Relaxed structures: Fm-3m LiI(110) on Pm-3m Ca3BiN(110)

4 cells of LiI(110) on 3 of Ca3BiN(110), with [1-10] along [1-11]; the film is strained by +0.1% and +0.1% in the plane and +0.1% along its normal. The learned potential PET-MAD placed the film on the substrate, for up to three pairs of terminations. DFT then relaxed up to 6 Å on each side of the interface, with the rest of the substrate held and the rest of the film rigid, and the same atoms of each slab alone.

The interface (21 Bi, 63 Ca, 36 I, 36 Li and 21 N atoms), relaxed in r2SCAN+rVV10:
177
Lattice="4.8769 6.897 0 -9.7538 6.897 0 0 0 56" pbc="T T F"
Ca -7.319 5.337 6.712
Ca -2.442 5.337 6.712
Ca 2.435 5.337 6.712
Ca 0.001 3.282 8.03
Ca -4.876 10.179 8.03
Ca 0.001 10.179 8.03
N -2.442 3.603 8.07
N 2.434 3.603 8.07
Bi -4.879 6.813 8.064
Bi -0.002 6.813 8.064
N -2.442 10.5 8.07
Bi -4.879 13.71 8.064
Ca -7.314 8.52 9.594
Ca -2.437 8.52 9.594
Ca 2.44 8.52 9.594
Ca -2.437 5.089 9.902
Ca 2.439 5.089 9.902
Ca -2.437 11.986 9.902
Ca 0.001 0.014 11.485
Bi -0.003 3.398 11.5
N -7.317 6.902 11.502
Ca -4.876 6.911 11.485
N -2.44 6.902 11.502
Ca 0.001 6.911 11.485
N 2.436 6.902 11.502
Bi -4.88 10.295 11.5
Bi -0.003 10.295 11.5
Ca -2.438 1.724 13.193
Ca -7.315 5.173 13.193
Ca -2.438 5.173 13.193
Ca 2.438 5.173 13.193
Ca -7.315 8.621 13.193
Ca -2.439 8.621 13.193
Bi 0 0 14.917
Ca -4.877 3.449 14.917
N -2.439 3.449 14.917
Ca 0 3.449 14.917
N 2.438 3.448 14.917
Bi -4.877 6.897 14.917
Bi 0 6.897 14.917
Ca -4.877 10.345 14.917
N -2.439 10.345 14.917
Ca -2.438 1.724 16.641
Ca -7.315 5.173 16.641
Ca -2.438 5.173 16.641
Ca 2.438 5.173 16.641
Ca -7.315 8.621 16.641
Ca -2.439 8.621 16.641
Ca 0 0 18.365
Bi -4.877 3.449 18.365
Bi 0 3.449 18.365
N -7.315 6.897 18.365
Ca -4.877 6.897 18.365
N -2.439 6.897 18.365
Ca 0 6.897 18.365
N 2.438 6.897 18.365
Bi -4.877 10.345 18.365
Ca -2.438 1.724 20.09
Ca -7.315 5.173 20.09
Ca -2.438 5.173 20.09
Ca 2.438 5.173 20.09
Ca -7.315 8.621 20.09
Ca -2.439 8.621 20.09
Bi 0 0 21.814
Ca -4.877 3.449 21.814
N -2.439 3.449 21.814
Ca 0 3.449 21.814
N 2.438 3.448 21.814
Bi -4.877 6.897 21.814
Bi 0 6.897 21.814
Ca -4.877 10.345 21.814
N -2.439 10.345 21.814
Ca -2.438 1.724 23.538
Ca -7.315 5.173 23.538
Ca -2.438 5.173 23.538
Ca 2.438 5.173 23.538
Ca -7.315 8.621 23.538
Ca -2.439 8.621 23.538
Bi 0.01 3.413 25.222
N -2.449 6.917 25.246
Ca -0.004 0.011 25.267
N -7.316 6.908 25.266
Ca -4.865 6.927 25.257
Ca 0.003 6.9 25.261
N 2.457 6.883 25.259
Bi -4.865 10.333 25.3
Bi -0.01 10.313 25.262
Ca -2.499 5.121 26.837
Ca -7.248 5.129 26.947
Ca 2.462 5.131 26.9
Ca -7.295 8.57 26.982
Ca 2.407 8.547 27.127
Ca -2.396 8.538 27.158
Ca -0.071 3.413 28.524
N -2.432 3.642 28.605
Bi 0.064 6.777 28.591
N -2.408 10.505 28.731
Bi -0.028 0.034 28.807
N 2.421 3.483 28.775
Bi -4.947 6.893 28.778
Ca -4.783 10.21 28.775
Ca 0.046 10.161 28.862
Li -7.319 8.745 29.902
Ca -2.412 5.372 30.062
Ca 2.418 5.229 30.164
Ca -7.341 5.243 30.262
Li -0.803 1.33 31.531
I -5.155 10.732 32.144
I -3.203 3.344 32.308
I -1.062 7.139 32.5
I -7.935 7.538 32.514
Li -3.214 8.837 32.801
Li -2.444 5.282 34.185
Li 0.576 6.319 34.36
Li -4.22 12.527 34.403
I 3.074 7.183 34.463
I 0.577 3.746 34.614
Li -6.784 8.975 34.64
I -1.921 10.739 34.552
I -4.438 7.239 34.677
Li 0.454 9.338 34.656
Li -0.663 2.077 36.613
Li -3.096 8.959 36.593
I -3.054 3.846 36.675
Li -5.614 5.562 36.733
I -8.011 7.25 36.734
I -0.562 7.301 36.677
I -5.492 10.683 36.668
Li 1.935 5.367 36.841
I 0.587 3.8 38.803
Li -1.851 5.524 38.803
I -4.29 7.248 38.803
I 3.026 7.248 38.803
Li -6.728 8.973 38.803
Li 0.587 8.973 38.803
I -1.851 10.697 38.803
Li -4.29 12.421 38.803
Li -0.632 2.075 40.916
I -3.07 3.8 40.916
Li -5.509 5.524 40.916
Li 1.807 5.524 40.916
I -7.947 7.248 40.916
I -0.632 7.248 40.916
Li -3.07 8.973 40.916
I -5.509 10.697 40.916
I 0.587 3.8 43.029
Li -1.851 5.524 43.029
I -4.29 7.248 43.029
I 3.026 7.248 43.029
Li -6.728 8.973 43.029
Li 0.587 8.973 43.029
I -1.851 10.697 43.029
Li -4.29 12.421 43.029
Li -0.63 2.083 45.023
Li -5.507 5.532 45.023
Li 1.808 5.532 45.023
Li -3.069 8.98 45.023
I -3.07 3.798 45.111
I -7.947 7.246 45.111
I -0.631 7.246 45.111
I -5.508 10.695 45.111
I 0.596 3.801 47.164
I -4.28 7.249 47.164
I 3.035 7.249 47.164
I -1.842 10.698 47.164
Li -1.84 5.534 47.45
Li -6.717 8.983 47.45
Li 0.599 8.983 47.45
Li -4.278 12.431 47.45
Li -0.631 2.084 48.94
Li -5.508 5.533 48.94
Li 1.807 5.533 48.94
Li -3.07 8.981 48.94
I -3.064 3.807 49.368
I -7.941 7.256 49.368
I -0.625 7.256 49.368
I -5.502 10.704 49.368

The strained slab of Fm-3m LiI(110) alone (36 I and 36 Li atoms), relaxed in r2SCAN+rVV10:
72
Lattice="4.8769 6.897 0 -9.7538 6.897 0 0 0 30.24" pbc="T T F"
I -3.064 3.878 6.67
I -7.941 7.326 6.67
I -0.625 7.326 6.67
I -5.502 10.775 6.67
Li -0.628 2.158 7.096
Li -5.505 5.607 7.096
Li 1.81 5.607 7.096
Li -3.067 9.055 7.096
Li -1.847 5.607 8.596
Li -6.723 9.056 8.596
Li 0.592 9.056 8.596
Li -4.285 12.504 8.596
I 0.592 3.88 8.877
I -4.285 7.328 8.877
I 3.031 7.328 8.877
I -1.846 10.777 8.877
I -3.067 3.879 10.92
I -7.944 7.327 10.92
I -0.629 7.327 10.92
I -5.506 10.776 10.92
Li -0.627 2.159 11.002
Li -5.504 5.608 11.002
Li 1.811 5.608 11.002
Li -3.066 9.056 11.002
I 0.589 3.88 13.005
Li -1.849 5.605 13.005
I -4.288 7.329 13.005
I 3.028 7.329 13.005
Li -6.726 9.053 13.005
Li 0.589 9.053 13.005
I -1.849 10.777 13.005
Li -4.288 12.502 13.005
Li -0.63 2.156 15.119
I -3.068 3.88 15.119
Li -5.507 5.605 15.119
Li 1.808 5.605 15.119
I -7.945 7.329 15.119
I -0.63 7.329 15.119
Li -3.069 9.053 15.119
I -5.507 10.777 15.119
I 0.589 3.88 17.232
Li -1.849 5.605 17.232
I -4.288 7.329 17.232
I 3.028 7.329 17.232
Li -6.726 9.053 17.232
Li 0.589 9.053 17.232
I -1.849 10.777 17.232
Li -4.288 12.502 17.232
Li -0.629 2.164 19.225
Li -5.505 5.612 19.225
Li 1.81 5.612 19.225
Li -3.067 9.061 19.225
I -3.068 3.878 19.314
I -7.945 7.327 19.314
I -0.63 7.327 19.314
I -5.506 10.775 19.314
I 0.598 3.881 21.366
I -4.279 7.33 21.366
I 3.037 7.33 21.366
I -1.84 10.778 21.366
Li -1.838 5.615 21.653
Li -6.715 9.063 21.653
Li 0.601 9.063 21.653
Li -4.276 12.512 21.653
Li -0.629 2.165 23.142
Li -5.506 5.613 23.142
Li 1.809 5.613 23.142
Li -3.068 9.062 23.142
I -3.062 3.888 23.57
I -7.939 7.336 23.57
I -0.623 7.336 23.57
I -5.5 10.785 23.57
